Relaxed structures: amorphous As54S46

A learned potential made each cell by melting and quenching, and set its density. DFT then relaxed only the atoms.

A cell of the glass (As44S37), relaxed in r2SCAN-D3:
81
Lattice="13.0582 0 0 0 13.0582 0 0 0 13.0582" pbc="T T T"
S 5.632 3.046 0.226
As 9.183 2.447 0.347
As 10.748 5.756 0.392
As 8.667 9.657 0.645
As 1.003 6.719 0.731
S 2.266 4.867 0.801
S 0.375 10.35 0.944
As 4.408 5.6 1.137
As 12.871 12.558 1.114
As 7.43 6.863 1.157
S 10.584 12.341 1.282
As 12 3.903 1.611
S 4.005 12.038 1.657
S 10.369 8.748 1.917
S 6.962 8.95 1.962
As 5.756 2.073 2.198
S 10.143 2.857 2.33
As 9.62 6.691 2.41
As 4.101 7.783 2.605
S 3.65 2.576 2.937
As 1.569 10.59 2.859
As 1.773 7.154 3.044
S 7.969 12.061 3.154
S 0.436 12.533 3.298
As 10.1 12.748 3.448
S 6.9 3.666 3.537
S 12.206 4.985 3.619
As 1.374 4.824 3.957
S 5.211 6.662 4.206
As 0.409 8.775 4.319
As 10.961 10.619 4.563
As 5.464 10.352 4.813
As 7.574 2.089 5.002
As 4.141 2.971 5.108
S 9.086 9.697 5.34
As 7.661 11.475 5.322
S 5.523 1.237 5.61
As 6.293 8.128 5.574
S 2.147 2.013 5.736
S 1.998 8.849 5.945
As 2.438 11.091 5.976
S 1.375 5.468 6.127
S 11.722 11.998 6.243
As 7.577 5.446 6.428
S 8.265 3.334 6.765
S 4.538 11.007 6.774
S 12.285 2.991 7.185
As 1.447 3.492 7.315
As 4.846 7.734 7.534
As 5.43 5.312 7.705
As 12.681 10.5 7.658
S 1.565 11.634 7.987
S 9.871 1.024 8.513
As 8.78 6.034 8.572
S 8.522 8.279 8.625
As 9.75 11.78 8.566
As 12.027 1.536 8.946
As 2.129 6.831 9.264
As 5.504 0.11 9.489
As 6.399 8.281 9.453
As 12.725 6.142 9.64
S 11.691 11.227 9.568
As 6.618 5.809 9.859
S 4.615 2.07 10.108
As 11.091 3.298 10.441
S 8.539 11.393 10.48
S 3.268 5.536 10.706
As 1.427 8.815 10.68
As 3.954 11.595 10.695
As 7.538 0.309 10.95
S 0.012 4.337 10.946
S 12.461 7.882 11.097
S 2.245 12.943 11.089
As 3.548 1.686 12.063
As 4.396 6.978 12.052
S 11.073 1.86 12.171
S 8.281 7.844 12.361
S 8.995 4.574 12.636
As 2.586 8.411 12.834
As 4.694 12.637 12.844
S 6.917 12.599 12.98

A cell of the glass (As42S36), relaxed in r2SCAN-D3:
78
Lattice="12.8965 0 0 0 12.8965 0 0 0 12.8965" pbc="T T T"
S 11.39 5.034 0.179
As 6.751 9.361 0.203
S 11.37 9.402 0.42
S 3.146 1.869 0.471
As 0.503 12.425 0.671
S 1.91 5.117 0.824
As 10.044 11.145 0.92
As 3.256 10.504 0.989
S 10.32 1.639 1.265
As 1.196 1.69 1.611
As 8.316 0.681 1.759
S 7.306 2.693 2.031
S 7.267 9.993 2.306
S 4.947 7.273 2.388
As 12.453 9.307 2.419
As 4.728 0.202 2.641
As 3.435 8.892 2.885
As 12.616 11.777 2.918
As 9.661 7.399 3.098
As 5.745 2.283 3.543
As 2.504 0.895 3.611
As 5.768 8.931 3.664
S 11.153 5.788 3.812
S 8.736 0.17 3.935
S 10.704 9.232 3.872
S 1.749 11.674 3.935
S 7.716 5.113 4.164
As 9.752 4.06 4.305
S 5.265 12.125 4.64
S 1.525 5.212 4.75
As 8.159 7.109 5.033
As 6.937 0.687 5.143
S 12.672 1.889 5.265
As 3.484 4.579 5.718
S 0.776 8.385 5.856
As 12.15 12.836 6.301
S 9.929 4.242 6.539
As 0.975 6.265 6.714
As 9.957 6.499 6.698
S 2.905 2.592 6.763
As 0.698 2.849 7.144
As 10.016 0.865 7.218
As 3.788 10.116 7.296
S 3.177 6.122 7.354
As 0.288 9.664 7.628
S 5.918 10.72 7.575
S 2.884 12.145 7.746
S 9.021 11.805 7.822
S 5.984 1.702 8.055
S 11.059 9.04 8.146
As 7.23 5.025 8.272
As 0.221 0.755 8.485
S 8.587 6.806 8.517
S 11.061 1.511 9.124
As 10.507 10.897 9.311
As 1.215 8.185 9.39
As 3.565 8.907 9.485
As 4.394 2.077 9.609
S 8.422 3.59 9.572
S 11.496 5.25 9.64
As 7.169 0.659 9.719
As 5.809 11.426 9.729
As 3.608 12.594 9.841
S 5.697 5.468 9.879
As 0.693 5.168 10.291
S 9.135 9.602 10.562
As 1.838 10.125 10.766
S 0.87 3.026 11.128
S 5.842 1.623 11.324
As 10.297 6.106 11.438
S 6.82 5.989 11.49
As 8.458 4.365 11.639
As 2.78 3.7 12.111
As 8.303 11.068 12.061
As 11.176 0.165 12.646
As 0.335 6.249 12.629
S 2.247 8.908 12.641
S 5.125 10.902 12.721

A cell of the glass (As42S36), relaxed in r2SCAN-D3:
78
Lattice="12.8965 0 0 0 12.8965 0 0 0 12.8965" pbc="T T T"
As 10.035 4.607 0.507
As 12.366 3.668 0.599
S 1.588 11.902 0.588
As 6.744 2.846 0.684
As 12.497 8.613 1.048
S 4.828 12.813 1.103
As 12.128 1.31 1.233
As 4.338 6.86 1.227
As 1.677 1.068 1.539
S 9.882 11.555 1.485
As 8.988 2.659 1.77
S 6.602 9.253 1.905
As 4.33 9.246 1.973
As 10.218 9.381 1.964
As 0.905 5.038 2.091
As 6.64 6.987 2.194
S 10.219 5.903 2.371
As 12.226 6.812 2.776
S 8.27 3.931 3.637
S 0.95 3.689 3.848
S 6.999 0.751 3.945
As 6.302 2.921 3.972
As 0.913 9.391 4.193
S 5.715 6.815 4.253
S 2.28 7.481 4.312
As 4.23 8.646 4.391
S 2.32 10.974 4.508
S 10.52 11.256 4.505
As 5.093 12.59 4.597
S 10.762 1.581 4.691
S 9.608 7.959 4.803
S 3.586 1.385 4.902
As 12.224 12.75 5.075
As 11.975 3.38 5.271
As 10.581 9.612 6.096
S 6.291 3.369 6.259
S 12.775 9.137 6.277
S 0.667 2.191 6.357
As 8.397 6.933 6.401
As 4.661 1.997 6.785
S 7.028 8.719 6.965
As 5.314 12.475 7.153
As 2.995 5.08 7.255
S 7.468 12.612 7.327
As 11.762 12.125 7.516
S 0.849 5.323 7.882
S 10.042 7.16 7.992
S 10.749 1.16 8.184
S 3.542 3.111 8.366
As 12.859 1.905 8.541
S 0.845 12.698 8.481
As 4.127 6.697 8.8
S 7.463 5.052 8.878
S 2.447 8.154 8.95
As 7.551 8.795 9.143
S 9.245 10.318 9.217
As 0.659 6.918 9.454
As 7.716 11.957 9.594
As 9.16 6.125 9.823
S 6.07 10.426 9.807
S 10.407 4.179 9.988
As 8.409 3.094 10.078
S 5.457 0.997 10.718
As 3.242 0.819 11.003
As 3.955 5.551 11.01
As 0.861 3.608 11.43
S 11.567 11.524 11.39
As 11.701 0.882 11.636
As 1.59 5.977 11.601
S 7.11 4.054 11.753
S 9.596 1.538 11.971
S 4.759 7.436 11.967
S 11.403 7.782 12.116
As 9.484 11.162 12.174
As 3.547 11.725 12.471
As 9.377 8.672 12.596
As 6.578 0.48 12.69
As 2.788 2.578 12.703

A cell of the glass (As44S37), relaxed in r2SCAN-D3:
81
Lattice="13.0582 0 0 0 13.0582 0 0 0 13.0582" pbc="T T T"
As 10.945 5.029 0.537
As 8.554 4.353 0.596
As 8.833 11.988 0.735
As 8.233 9.627 0.846
S 4.865 11.274 1.2
As 5.501 7.411 1.488
S 3.484 3.861 2.011
As 8.749 2.362 2.103
As 6.174 9.725 2.195
As 12.008 0.689 2.376
S 7.379 6.647 2.518
S 11.438 10.214 2.507
As 5.679 1.399 2.616
S 11.255 5.913 2.624
As 9.703 8.752 2.683
As 10.223 12.073 2.802
S 10.82 2.48 3.115
S 1.398 6.361 3.089
As 12.864 4.494 3.199
As 2.397 2.509 3.553
As 3.581 5.47 3.599
S 6.898 12.846 3.617
As 7.12 3.202 3.795
S 3.886 0.914 3.974
As 2.585 9.385 4.351
As 8.41 9.634 4.598
As 0.67 7.784 4.747
As 7.244 7.32 4.795
S 2.96 4.033 5.207
As 7.142 1.266 5.369
As 11.689 4.125 5.508
S 8.864 6.118 5.529
S 1.78 11.104 5.546
S 9.322 1.267 5.885
S 3.813 8.242 5.886
S 12.85 2.333 6.287
As 10.099 9.022 6.286
As 11.191 11.276 6.264
As 2.002 7.026 6.702
S 5.952 11.555 6.803
S 5.799 4.704 7.065
S 12.584 5.442 7.193
As 9.272 12.499 7.223
As 6.597 9.373 7.313
As 7.992 4.139 7.468
As 2.216 10.382 7.686
As 0.907 3.729 7.772
S 0.823 8.575 7.88
S 8.751 9.362 8.117
As 5.928 6.491 8.431
As 11.809 10.978 8.656
S 0.844 11.863 8.696
S 7.659 2.301 8.915
As 10.807 0.183 9.007
As 5.993 11.882 9.031
S 3.911 12.753 9.253
S 5.683 9.599 9.369
As 8.028 5.676 9.468
S 4.139 5.847 9.749
S 13.056 3.543 9.849
As 7.118 3.649 10.626
S 9.354 12.844 10.715
As 1.248 1.86 10.782
As 12.258 6.928 11.02
S 3.283 2.802 11.144
S 12.988 9.049 11.332
As 3.392 12.077 11.346
S 9.062 3.244 11.755
As 4.053 6.376 11.934
As 10.354 11.226 11.923
S 3.309 8.55 12.12
S 6.074 0.933 12.242
As 5.754 11.734 12.215
S 0.846 6.095 12.374
S 6.19 7.002 12.408
S 12.378 12.142 12.414
S 10.466 6.92 12.496
As 3.838 1.189 12.641
S 0.628 2.183 12.936
As 11.671 1.134 13.028
As 1.242 8.262 13.021

A cell of the glass (As42S36), relaxed in r2SCAN-D3:
78
Lattice="12.8965 0 0 0 12.8965 0 0 0 12.8965" pbc="T T T"
As 11.475 7.861 0.049
As 8.161 0.199 0.084
As 11.636 2.614 0.125
As 9.096 5.038 0.164
As 11.506 5.539 0.946
S 7.452 11.257 1.252
As 4.66 0.35 1.389
As 5.458 4.056 1.622
S 4.519 8.873 1.864
S 7.994 1.415 2
As 12.561 9.147 1.966
S 10.761 10.518 2.101
S 4.126 2.341 2.296
S 9.032 7.556 2.441
As 0.718 1.615 2.519
As 5.701 7.049 2.487
S 4.095 5.473 2.783
As 6.65 12.67 2.81
S 11.52 1.128 3.148
As 9.277 9.575 3.457
As 1.939 12.531 3.591
S 12.343 7.756 3.731
S 1.141 3.339 3.9
As 8.229 6.337 4.159
S 6.343 7.554 4.62
S 0.317 11.627 4.823
As 10.993 8.931 5.1
As 11.985 0.55 5.255
As 3.145 1.02 5.296
S 11.032 5.355 5.847
S 2.907 9.158 5.838
S 8.137 1.523 5.926
As 1.193 2.393 5.947
As 6.699 3.202 5.999
As 9.623 7.102 6.106
As 4.329 10.903 6.052
S 2.843 3.925 6.815
As 1.459 5.696 7.031
S 7.312 10.449 6.962
S 3.094 12.495 7.054
As 10.046 12.121 7.171
S 7.704 4.309 7.612
S 0.131 8.561 7.617
S 11.127 2.458 7.82
As 9.121 1.431 8.016
As 10.889 4.73 8.04
As 2.328 8.908 8.017
As 5.421 10.148 8.174
S 12.055 11.906 8.171
S 2.904 6.762 8.417
As 8.905 10.369 8.57
As 5.969 5.439 8.663
S 0.12 4.989 8.758
S 7.106 7.387 8.878
As 6.005 12.353 9.246
S 4.912 2.607 9.408
S 1.596 1.575 9.472
As 11.915 8.49 9.573
As 2.808 3.42 9.954
As 11.812 10.922 10.196
As 1.335 11.246 10.343
S 7.753 11.269 10.285
As 6.219 3.919 10.658
S 9.19 5.789 10.929
As 8.11 7.766 10.874
S 4.81 12.289 11.173
S 3.663 8.654 11.256
As 0.516 7.688 11.387
As 1.274 0.592 11.491
S 11.908 0.88 11.579
S 12.5 4.504 12.108
S 2.993 3.087 12.181
As 1.853 9.66 12.188
As 5.855 1.085 12.291
S 9.457 2.942 12.292
As 4.43 4.806 12.282
S 6.479 7.178 12.353
As 5.416 9.197 12.626

A cell of the glass (As42S36), relaxed in r2SCAN-D3:
78
Lattice="12.8965 0 0 0 12.8965 0 0 0 12.8965" pbc="T T T"
As 0.905 0.502 0.329
S 4.492 8.423 0.329
S 9.033 6.762 0.507
S 6.335 2.389 0.637
As 4.669 12.336 0.671
As 11.396 9.775 0.782
As 7.08 0.23 0.864
As 4.134 1.885 0.918
S 10.58 11.889 0.949
As 12.192 3.835 1.016
As 1.047 6.962 1.077
S 1.334 4.718 1.259
S 12.798 1.862 1.89
S 5.08 5.361 2.007
As 5.162 7.658 2.327
As 8.484 4.411 2.418
As 8.802 6.898 2.739
As 2.262 9.672 2.781
As 10.937 4.4 3.187
As 6.612 10.464 3.249
As 6.867 0.055 3.373
S 11 6.621 3.441
S 8.881 10.132 3.472
S 3.22 7.823 3.636
S 3.563 11.37 3.612
As 9.267 12.33 3.949
As 4.245 4.981 4.101
S 4.251 2.756 4.23
S 7.567 3.627 4.309
S 0.536 9.773 4.264
S 1.145 4.184 4.709
As 2.14 2.143 4.892
S 11.521 1.645 5.08
As 6.481 5.419 5.165
S 6.146 9.985 5.446
As 11.999 3.8 5.54
As 0.351 7.985 5.68
As 4.046 10.752 5.752
S 9.053 12.205 6.231
S 4.477 0.048 6.295
S 0.584 12.432 6.384
As 7.708 1.104 6.645
As 9.289 8.593 6.734
As 9.469 6.145 7.049
As 11.607 9.36 7.025
S 5.755 4.513 7.097
As 11.851 0.866 7.216
S 9.148 2.821 7.222
As 2.422 2.607 7.35
As 2.664 6.205 7.294
S 1.967 8.344 7.253
S 0.248 2.703 7.923
As 5.074 6.533 8.001
S 1.556 11.882 8.103
As 3.309 0.406 8.238
As 11.589 5.937 8.37
S 7.284 0.77 8.835
S 8.296 5.845 9.035
As 7.998 2.994 9.164
As 11.786 8.242 9.175
As 9.241 8.748 9.262
S 6.515 9.674 9.347
As 2.26 5.532 9.685
S 9.641 10.894 9.863
S 4.538 5.663 10.013
As 10.114 5.369 10.36
S 9.852 3.106 10.555
As 7.437 11.118 10.617
As 1.833 7.74 10.783
S 4.308 12.525 11.324
S 1.419 1.764 11.448
As 3.707 1.817 11.35
S 12.668 10.434 11.902
S 12.844 7.166 11.975
As 11.778 12.524 12.039
As 9.453 8.746 12.311
As 3.142 6.705 12.655
S 7.682 9.964 12.766
